Relaxed structures: R-3 ZnSnF6(11-20) on Amm2 BaTiO3(100)

2 cells of ZnSnF6(11-20) on 5 of BaTiO3(100), with [1-10-1] along [010]; the film is strained by +4.6% and −4.7% in the plane and −0.5% along its normal. The learned potential PET-MAD placed the film on the substrate, for up to three pairs of terminations. DFT then relaxed up to 6 Å on each side of the interface, with the rest of the substrate held and the rest of the film rigid, and the same atoms of each slab alone.

The interface (25 Ba, 96 F, 75 O, 16 Sn, 25 Ti and 16 Zn atoms), relaxed in r2SCAN+rVV10:
253
Lattice="-4.0028 4.0134 0 -12.0613 -8.0268 0 0 0 53.76" pbc="T T F"
O -14.007 -5.962 7.022
O -9.994 -5.962 7.022
O -9.983 -1.949 7.022
O -5.97 -1.949 7.022
O -5.959 2.065 7.022
Ba -12.046 -4.016 7.069
Ba -8.033 -4.016 7.069
Ba -8.022 -0.002 7.069
Ba -4.009 -0.002 7.069
Ba -3.998 4.011 7.069
Ti -10.077 -6.054 8.914
O -11.99 -5.98 8.928
O -14.016 -3.945 8.928
O -10.003 -3.945 8.928
O -5.99 -3.945 8.928
O -11.98 -1.967 8.928
Ti -10.067 -2.04 8.914
O -7.966 -1.967 8.928
Ti -6.053 -2.04 8.914
O -3.953 -1.967 8.928
O -5.979 0.068 8.928
O -1.966 0.068 8.928
Ti -6.043 1.973 8.914
O -3.943 2.046 8.928
Ti -2.029 1.973 8.914
O -14.008 -5.965 10.956
O -9.995 -5.965 10.956
Ba -16.058 -4.01 10.965
Ba -12.045 -4.01 10.965
Ba -8.031 -4.01 10.965
O -9.984 -1.951 10.956
O -5.971 -1.951 10.956
Ba -8.021 0.003 10.965
Ba -4.007 0.003 10.965
O -5.96 2.062 10.956
Ti -10.091 -6.062 12.927
O -11.975 -5.971 12.927
O -14.009 -3.932 12.927
O -9.995 -3.932 12.927
O -5.982 -3.932 12.927
O -11.964 -1.958 12.927
Ti -10.08 -2.048 12.927
O -7.951 -1.958 12.927
Ti -6.067 -2.048 12.927
O -3.937 -1.958 12.927
O -5.971 0.081 12.927
O -1.958 0.081 12.927
Ti -6.056 1.965 12.927
Ti -2.043 1.965 12.927
O -3.927 2.055 12.927
Ba -12.056 -8.021 14.912
O -14.008 -5.965 14.912
O -9.994 -5.965 14.912
Ba -12.045 -4.008 14.912
Ba -8.032 -4.008 14.912
O -9.984 -1.952 14.912
O -5.97 -1.952 14.912
Ba -8.021 0.005 14.912
Ba -4.008 0.005 14.912
O -5.96 2.062 14.912
Ti -10.091 -6.062 16.898
O -11.975 -5.971 16.898
O -14.009 -3.932 16.898
O -9.995 -3.932 16.898
O -5.982 -3.932 16.898
O -11.964 -1.958 16.898
Ti -10.08 -2.048 16.898
O -7.951 -1.958 16.898
Ti -6.067 -2.048 16.898
O -3.937 -1.958 16.898
O -5.971 0.081 16.898
O -1.958 0.081 16.898
Ti -6.056 1.965 16.898
Ti -2.043 1.965 16.898
O -3.927 2.055 16.898
Ba -12.056 -8.021 18.884
O -14.008 -5.965 18.884
O -9.994 -5.965 18.884
Ba -12.045 -4.008 18.884
Ba -8.032 -4.008 18.884
O -9.984 -1.952 18.884
O -5.97 -1.952 18.884
Ba -8.021 0.005 18.884
Ba -4.008 0.005 18.884
O -5.96 2.062 18.884
Ti -10.132 -6.071 20.848
O -10.01 -3.914 20.834
O -5.964 -3.92 20.837
Ti -10.108 -2.041 20.827
O -11.963 -1.948 20.818
Ti -2.06 1.957 20.843
O -12 -5.964 20.856
O -14.044 -3.938 20.858
Ti -6.067 -2.065 20.897
O -3.885 -1.958 20.898
O -7.915 -1.933 20.876
O -5.922 0.099 20.918
O -1.944 0.103 20.896
Ti -6.037 1.933 20.888
O -3.919 2.056 20.902
O -9.989 -5.972 22.77
Ba -12.076 -3.959 22.803
Ba -8.066 -3.986 22.813
O -10 -1.907 22.777
O -14.033 -5.996 22.938
O -5.926 -2.001 22.865
Ba -8.017 0.014 22.945
Ba -12.09 -7.987 22.964
Ba -3.886 -0.087 22.974
O -5.966 2.074 22.989
O -11.895 -5.842 24.62
O -10.03 -3.891 24.585
Ti -10.115 -5.921 24.701
O -6.045 -3.982 24.748
Ti -10.211 -2.043 24.658
O -12.008 -1.928 24.65
O -5.833 -0.095 24.71
Ti -14.036 -5.766 24.804
Ti -6.268 -2.165 24.832
O -8.019 -1.99 24.798
O -3.913 2.118 24.85
O -14.014 -3.835 24.857
Ti -5.753 1.647 24.905
O -3.612 -2.024 25.331
O -1.761 0.615 25.556
F -5.798 -1.913 26.669
F -10.028 -5.311 26.769
F -10.549 -2.48 26.764
F -5.719 1.612 26.9
F -12.757 -5.299 26.955
F -8.541 -0.182 27.006
Sn -3.789 -2.324 27.345
Zn -1.539 0.577 27.418
Sn -11.334 -4.219 27.759
F -3.095 -0.522 27.924
Zn -9.358 -1.506 28.112
F -12.872 -3.199 28.419
F -4.026 3.795 28.43
F -7.677 -2.364 28.608
F -4.986 -1.827 28.904
F -7.008 0.558 28.881
F -10.218 -3.124 28.976
F -2.025 1.865 28.978
F -11.146 -5.567 29.201
F -4.593 1.256 29.34
F -8.328 -4.841 29.41
F -9.811 -0.244 29.513
Zn -5.539 -0.306 30.028
Sn -3.491 2.694 30.026
Zn -9.482 -6.271 30.137
Sn -7.384 -3.342 30.298
F -14.423 -3.876 30.713
F -6.487 -1.772 31.043
F -0.986 -0.458 30.992
F -11.9 -3.142 31.068
F -8.992 -2.507 31.087
F -3.85 -1.067 31.117
F -3.002 1.61 31.606
F -9.9 -5.07 31.701
F -5.927 0.923 31.65
F -12.474 -5.792 31.814
F -8.535 0.269 31.825
F -7.15 -4.491 31.864
Sn -11.481 -4.291 32.611
Sn -3.449 -2.285 32.611
Zn -9.463 -1.278 32.607
Zn -1.431 0.728 32.607
F -10.458 -2.795 33.397
F -2.426 -0.788 33.397
F -15.893 -4.149 33.53
F -13.062 -3.491 33.499
F -7.861 -2.142 33.53
F -5.03 -1.485 33.499
F -13.92 -6.09 34.202
F -11.091 -5.438 34.18
F -9.89 -0.07 34.202
F -7.061 0.582 34.18
F -8.481 -4.779 34.294
F -4.452 1.241 34.294
Zn -9.477 -6.295 35.094
Sn -7.465 -3.288 35.098
Zn -5.447 -0.275 35.094
Sn -3.436 2.732 35.098
F -14.474 -3.798 35.885
F -6.442 -1.791 35.885
F -11.877 -3.146 36.017
F -9.046 -2.488 35.986
F -3.845 -1.139 36.017
F -1.014 -0.481 35.986
F -9.904 -5.087 36.689
F -7.075 -4.435 36.667
F -5.874 0.934 36.689
F -3.045 1.585 36.667
F -12.497 -5.783 36.782
F -8.468 0.237 36.782
Sn -11.481 -4.291 37.585
Sn -3.449 -2.285 37.585
Zn -9.463 -1.278 37.582
Zn -1.431 0.728 37.582
F -10.458 -2.795 38.372
F -2.426 -0.788 38.372
F -15.893 -4.149 38.504
F -13.062 -3.491 38.473
F -7.861 -2.142 38.504
F -5.03 -1.485 38.473
F -13.92 -6.09 39.176
F -11.091 -5.438 39.155
F -9.89 -0.07 39.176
F -7.061 0.582 39.155
F -8.481 -4.779 39.269
F -4.452 1.241 39.269
Zn -9.477 -6.295 40.069
Sn -7.465 -3.288 40.072
Zn -5.447 -0.275 40.069
Sn -3.436 2.732 40.072
F -14.474 -3.798 40.859
F -11.809 -3.143 40.851
F -6.442 -1.791 40.859
F -3.777 -1.136 40.851
F -9.026 -2.51 41.019
F -0.994 -0.503 41.019
F -7.048 -4.462 41.612
F -3.018 1.558 41.612
F -12.475 -5.81 41.712
F -9.857 -5.135 41.711
F -8.446 0.21 41.712
F -5.827 0.885 41.711
Sn -11.485 -4.267 42.429
Sn -3.453 -2.26 42.429
Zn -9.442 -1.265 42.64
Zn -1.41 0.742 42.64
F -13.126 -3.486 43.213
F -5.093 -1.479 43.213
F -10.517 -2.799 43.302
F -2.485 -0.792 43.302
F -15.883 -4.126 43.56
F -7.851 -2.119 43.56
F -14.003 -6.016 44.094
F -11.257 -5.3 44.12
F -9.973 0.004 44.094
F -7.228 0.72 44.12
F -8.496 -4.912 44.397
F -4.466 1.108 44.397
Zn -9.697 -6.329 44.666
Zn -5.668 -0.308 44.666
Sn -7.491 -3.288 45.188
Sn -3.461 2.732 45.188
F -14.339 -3.693 45.757
F -6.307 -1.686 45.757
F -9.14 -2.622 45.875
F -1.108 -0.615 45.875
F -6.952 -4.284 46.711
F -2.922 1.736 46.711

The strained slab of R-3 ZnSnF6(11-20) alone (96 F, 16 Sn and 16 Zn atoms), relaxed in r2SCAN+rVV10:
128
Lattice="-4.0028 4.0134 0 -12.0613 -8.0268 0 0 0 34.56" pbc="T T F"
F -4.109 -1.538 6.882
F -9.902 -5.017 7.734
F -10.927 -2.494 7.701
F -5.833 0.931 7.787
F -12.577 -5.655 7.978
F -8.634 -0.031 7.999
Sn -7.481 1.619 8.447
Sn -11.297 -4.215 8.736
Zn -9.56 -1.493 8.845
F -2.419 -0.618 8.941
Zn -1.221 0.835 8.926
F -15.774 -4.246 9.542
F -12.956 -3.453 9.469
F -7.817 -2.29 9.507
F -4.927 -1.564 9.553
F -10.268 -3.033 9.969
F -11.12 -5.588 10.191
F -7.035 0.647 10.165
F -8.408 -4.872 10.339
F -9.9 -0.167 10.297
F -4.396 1.237 10.337
F -13.876 -6.044 10.376
Zn -5.475 -0.304 11.005
Zn -13.488 -2.315 11.109
Sn -7.464 -3.333 11.154
Sn -3.463 2.706 11.211
F -14.506 -3.809 11.94
F -6.442 -1.815 11.872
F -1.064 -0.43 11.945
F -11.911 -3.156 12.056
F -8.997 -2.509 12.077
F -3.856 -1.097 12.074
F -9.917 -5.082 12.682
F -7.102 -4.466 12.73
F -5.886 0.952 12.664
F -12.516 -5.781 12.818
F -8.491 0.249 12.814
F -3.093 1.596 12.783
Sn -11.479 -4.295 13.602
Sn -3.446 -2.288 13.602
Zn -9.461 -1.282 13.598
Zn -1.429 0.725 13.598
F -10.456 -2.798 14.388
F -2.424 -0.791 14.388
F -15.891 -4.152 14.521
F -13.059 -3.495 14.49
F -7.859 -2.146 14.521
F -5.027 -1.488 14.49
F -13.917 -6.094 15.192
F -11.088 -5.442 15.171
F -9.888 -0.073 15.192
F -7.059 0.578 15.171
F -8.478 -4.783 15.286
F -4.449 1.237 15.286
Zn -9.474 -6.299 16.085
Sn -7.462 -3.292 16.089
Zn -5.445 -0.279 16.085
Sn -3.433 2.729 16.089
F -14.472 -3.802 16.875
F -6.44 -1.795 16.875
F -11.875 -3.149 17.008
F -9.043 -2.492 16.977
F -3.843 -1.142 17.008
F -1.011 -0.485 16.977
F -9.901 -5.09 17.68
F -7.072 -4.438 17.659
F -5.872 0.93 17.68
F -3.043 1.582 17.659
F -12.494 -5.786 17.773
F -8.465 0.234 17.773
Sn -11.479 -4.295 18.576
Sn -3.446 -2.288 18.576
Zn -9.461 -1.282 18.573
Zn -1.429 0.725 18.573
F -10.456 -2.798 19.363
F -2.424 -0.791 19.363
F -15.891 -4.152 19.495
F -13.059 -3.495 19.464
F -7.859 -2.146 19.495
F -5.027 -1.488 19.464
F -11.088 -5.442 20.146
F -7.059 0.578 20.146
F -13.917 -6.094 20.167
F -9.888 -0.073 20.167
F -8.478 -4.783 20.26
F -4.449 1.237 20.26
Zn -9.474 -6.299 21.06
Sn -7.462 -3.292 21.063
Zn -5.445 -0.279 21.06
Sn -3.433 2.729 21.063
F -14.472 -3.802 21.85
F -11.806 -3.146 21.842
F -6.44 -1.795 21.85
F -3.774 -1.139 21.842
F -9.024 -2.513 22.01
F -0.992 -0.507 22.01
F -7.045 -4.466 22.603
F -3.016 1.554 22.603
F -12.472 -5.813 22.703
F -9.854 -5.138 22.702
F -8.443 0.207 22.703
F -5.825 0.882 22.702
Sn -11.482 -4.271 23.42
Sn -3.45 -2.264 23.42
Zn -9.44 -1.268 23.631
Zn -1.407 0.738 23.631
F -13.123 -3.49 24.204
F -5.091 -1.483 24.204
F -10.515 -2.802 24.293
F -2.482 -0.796 24.293
F -15.881 -4.129 24.551
F -7.849 -2.122 24.551
F -14 -6.02 25.085
F -11.255 -5.303 25.111
F -9.971 0 25.085
F -7.225 0.717 25.111
F -8.493 -4.916 25.388
F -4.464 1.104 25.388
Zn -9.694 -6.332 25.657
Zn -5.665 -0.312 25.657
Sn -7.488 -3.292 26.179
Sn -3.459 2.728 26.179
F -14.337 -3.696 26.748
F -6.305 -1.69 26.748
F -9.138 -2.625 26.866
F -1.106 -0.619 26.866
F -6.949 -4.287 27.701
F -2.92 1.733 27.701

The interface (25 Ba, 96 F, 75 O, 16 Sn, 25 Ti and 16 Zn atoms), relaxed in r2SCAN+rVV10:
253
Lattice="-4.0028 4.0134 0 -12.0613 -8.0268 0 0 0 56" pbc="T T F"
O -11.905 -5.929 7.576
O -13.963 -3.867 7.577
O -9.95 -3.867 7.577
O -5.936 -3.867 7.577
O -11.894 -1.916 7.576
O -7.88 -1.916 7.576
O -3.867 -1.916 7.576
O -5.926 0.146 7.577
O -1.912 0.146 7.577
O -3.857 2.098 7.576
Ti -10.105 -6.077 7.697
Ti -10.095 -2.063 7.697
Ti -6.081 -2.063 7.697
Ti -6.071 1.95 7.697
Ti -2.057 1.95 7.697
Ba -12.053 -8.021 9.494
Ba -12.042 -4.007 9.494
Ba -8.029 -4.007 9.494
Ba -8.018 0.006 9.494
Ba -4.005 0.006 9.494
O -14 -5.959 9.576
O -9.987 -5.959 9.576
O -9.976 -1.945 9.576
O -5.963 -1.945 9.576
O -5.952 2.068 9.576
Ti -10.11 -6.079 11.579
O -11.954 -5.962 11.562
O -13.998 -3.913 11.563
O -9.984 -3.913 11.563
O -5.971 -3.913 11.563
Ti -10.099 -2.066 11.579
Ti -6.086 -2.066 11.579
O -11.943 -1.949 11.562
O -7.929 -1.949 11.562
O -3.916 -1.949 11.562
O -5.96 0.1 11.563
O -1.947 0.1 11.563
Ti -6.075 1.947 11.579
Ti -2.062 1.947 11.579
O -3.906 2.065 11.562
Ba -12.056 -8.021 13.544
O -14.008 -5.965 13.544
O -9.994 -5.965 13.544
Ba -12.045 -4.008 13.544
Ba -8.032 -4.008 13.544
O -9.984 -1.952 13.544
O -5.97 -1.952 13.544
Ba -8.021 0.005 13.544
Ba -4.008 0.005 13.544
O -5.96 2.062 13.544
Ti -10.091 -6.062 15.529
O -11.975 -5.971 15.529
O -14.009 -3.932 15.529
O -9.995 -3.932 15.529
O -5.982 -3.932 15.529
O -11.964 -1.958 15.529
Ti -10.08 -2.048 15.529
O -7.951 -1.958 15.529
Ti -6.067 -2.048 15.529
O -3.937 -1.958 15.529
O -5.971 0.081 15.529
O -1.958 0.081 15.529
Ti -6.056 1.965 15.529
Ti -2.043 1.965 15.529
O -3.927 2.055 15.529
Ba -12.056 -8.021 17.515
O -14.008 -5.965 17.515
O -9.994 -5.965 17.515
Ba -12.045 -4.008 17.515
Ba -8.032 -4.008 17.515
O -9.984 -1.952 17.515
O -5.97 -1.952 17.515
Ba -8.021 0.005 17.515
Ba -4.008 0.005 17.515
O -5.96 2.062 17.515
Ti -10.091 -6.062 19.501
O -11.975 -5.971 19.501
O -14.009 -3.932 19.501
O -9.995 -3.932 19.501
O -5.982 -3.932 19.501
O -11.964 -1.958 19.501
Ti -10.08 -2.048 19.501
O -7.951 -1.958 19.501
Ti -6.067 -2.048 19.501
O -3.937 -1.958 19.501
O -5.971 0.081 19.501
O -1.958 0.081 19.501
Ti -6.056 1.965 19.501
Ti -2.043 1.965 19.501
O -3.927 2.055 19.501
O -14.013 -5.966 21.446
O -9.994 -5.968 21.445
O -9.988 -1.96 21.445
O -5.968 -1.954 21.441
O -5.96 2.068 21.446
Ba -12.052 -8.013 21.492
Ba -12.043 -4.002 21.49
Ba -8.03 -4.016 21.492
Ba -8.019 0.008 21.476
Ba -4.004 0.016 21.486
O -11.996 -5.977 23.488
O -9.996 -3.962 23.511
O -14.016 -3.947 23.494
O -5.978 -3.946 23.485
O -11.973 -1.975 23.531
Ti -10.05 -2.043 23.544
O -7.956 -1.967 23.462
Ti -6.059 -2.04 23.535
O -3.963 -1.958 23.481
O -5.995 0.069 23.475
O -1.966 0.072 23.514
Ti -6.051 1.989 23.534
O -3.945 2.061 23.513
Ti -10.091 -6.047 23.568
Ti -2.019 2.001 23.559
O -10.042 -5.989 25.418
O -13.982 -5.928 25.402
Ba -12.046 -3.985 25.448
O -5.984 -1.954 25.403
O -9.897 -1.938 25.37
Ba -8.012 0.015 25.381
Ba -4.035 0.021 25.406
O -5.995 2.034 25.388
Ba -8.024 -4.046 25.479
Ba -4.05 3.978 25.468
F -11.45 -2.09 27.692
F -2.724 0.163 27.744
F -8.914 -3.505 28.086
F -4.574 2.526 28.262
F -11.524 -4.577 28.599
F -7.354 1.479 28.567
Sn -10.42 -2.888 29.112
Sn -2.168 -0.961 29.2
F -9.338 -1.191 29.489
Zn -12.033 -5.921 29.846
Zn -7.994 0.132 29.797
F -1.141 0.623 29.966
F -10.456 -6.943 30.239
F -6.485 -0.967 30.206
F -11.795 -2.144 30.329
F -3.688 -0.228 30.263
F -9.816 -4.01 30.661
F -5.763 1.825 30.725
F -7.183 -3.416 31.035
F -3.13 2.603 31.041
F -12.583 -4.666 31.181
F -4.571 -2.683 31.152
Zn -8.274 -4.9 31.799
Zn -4.169 1.064 31.776
Sn -14.264 -3.939 31.974
Sn -6.241 -1.941 31.965
F -11.909 -7.056 32.616
F -7.888 -1.027 32.595
F -5.253 -0.373 32.64
F -13.31 -2.356 32.67
F -10.648 -1.75 32.745
F -2.586 0.25 32.731
F -8.666 -3.653 33.337
F -4.651 2.343 33.328
F -13.944 -5.09 33.527
F -11.279 -4.392 33.507
F -5.914 -3.085 33.523
F -7.266 1.637 33.508
Zn -12.248 -5.917 34.302
Sn -10.237 -2.91 34.306
Sn -2.204 -0.903 34.306
Zn -8.219 0.103 34.302
F -9.214 -1.413 35.092
F -1.182 0.593 35.092
F -10.646 -6.781 35.225
F -11.818 -2.11 35.194
F -6.617 -0.761 35.225
F -3.786 -0.103 35.194
F -12.675 -4.709 35.897
F -9.846 -4.057 35.875
F -4.643 -2.702 35.897
F -5.817 1.963 35.875
F -7.237 -3.398 35.989
F -3.207 2.622 35.989
Zn -8.232 -4.914 36.789
Sn -14.253 -3.913 36.793
Sn -6.221 -1.907 36.793
Zn -4.203 1.106 36.789
F -13.23 -2.417 37.58
F -5.198 -0.41 37.58
F -11.831 -7.127 37.681
F -10.633 -1.764 37.712
F -7.802 -1.107 37.681
F -2.601 0.242 37.712
F -13.862 -5.06 38.362
F -8.659 -3.705 38.384
F -5.83 -3.054 38.362
F -4.63 2.315 38.384
F -11.253 -4.402 38.477
F -7.223 1.619 38.477
Zn -12.248 -5.917 39.277
Sn -10.237 -2.91 39.28
Sn -2.204 -0.903 39.28
Zn -8.219 0.103 39.277
F -9.214 -1.413 40.067
F -1.182 0.593 40.067
F -10.646 -6.781 40.199
F -11.818 -2.11 40.168
F -6.617 -0.761 40.199
F -3.786 -0.103 40.168
F -9.846 -4.057 40.85
F -5.817 1.963 40.85
F -12.675 -4.709 40.871
F -4.643 -2.702 40.871
F -7.237 -3.398 40.964
F -3.207 2.622 40.964
Zn -8.232 -4.914 41.764
Sn -14.253 -3.913 41.767
Sn -6.221 -1.907 41.767
Zn -4.203 1.106 41.764
F -10.564 -1.761 42.546
F -2.532 0.245 42.546
F -13.23 -2.417 42.554
F -5.198 -0.41 42.554
F -11.811 -7.149 42.714
F -7.782 -1.128 42.714
F -13.835 -5.088 43.307
F -5.803 -3.081 43.307
F -11.23 -4.428 43.407
F -8.612 -3.754 43.406
F -7.201 1.592 43.407
F -4.583 2.267 43.406
Sn -10.24 -2.886 44.124
Sn -2.208 -0.879 44.124
Zn -12.227 -5.904 44.335
Zn -8.198 0.117 44.335
F -11.881 -2.105 44.908
F -3.849 -0.098 44.908
F -9.273 -1.417 44.997
F -1.241 0.589 44.997
F -10.636 -6.758 45.255
F -6.607 -0.738 45.255
F -12.758 -4.635 45.789
F -10.013 -3.918 45.815
F -4.726 -2.628 45.789
F -5.984 2.102 45.815
F -7.251 -3.531 46.092
F -3.222 2.489 46.092
Zn -8.452 -4.947 46.361
Zn -4.423 1.073 46.361
Sn -14.278 -3.914 46.883
Sn -6.246 -1.907 46.883
F -13.095 -2.311 47.452
F -5.063 -0.305 47.452
F -11.925 -7.261 47.57
F -7.896 -1.24 47.57
F -13.739 -4.909 48.405
F -5.707 -2.903 48.405
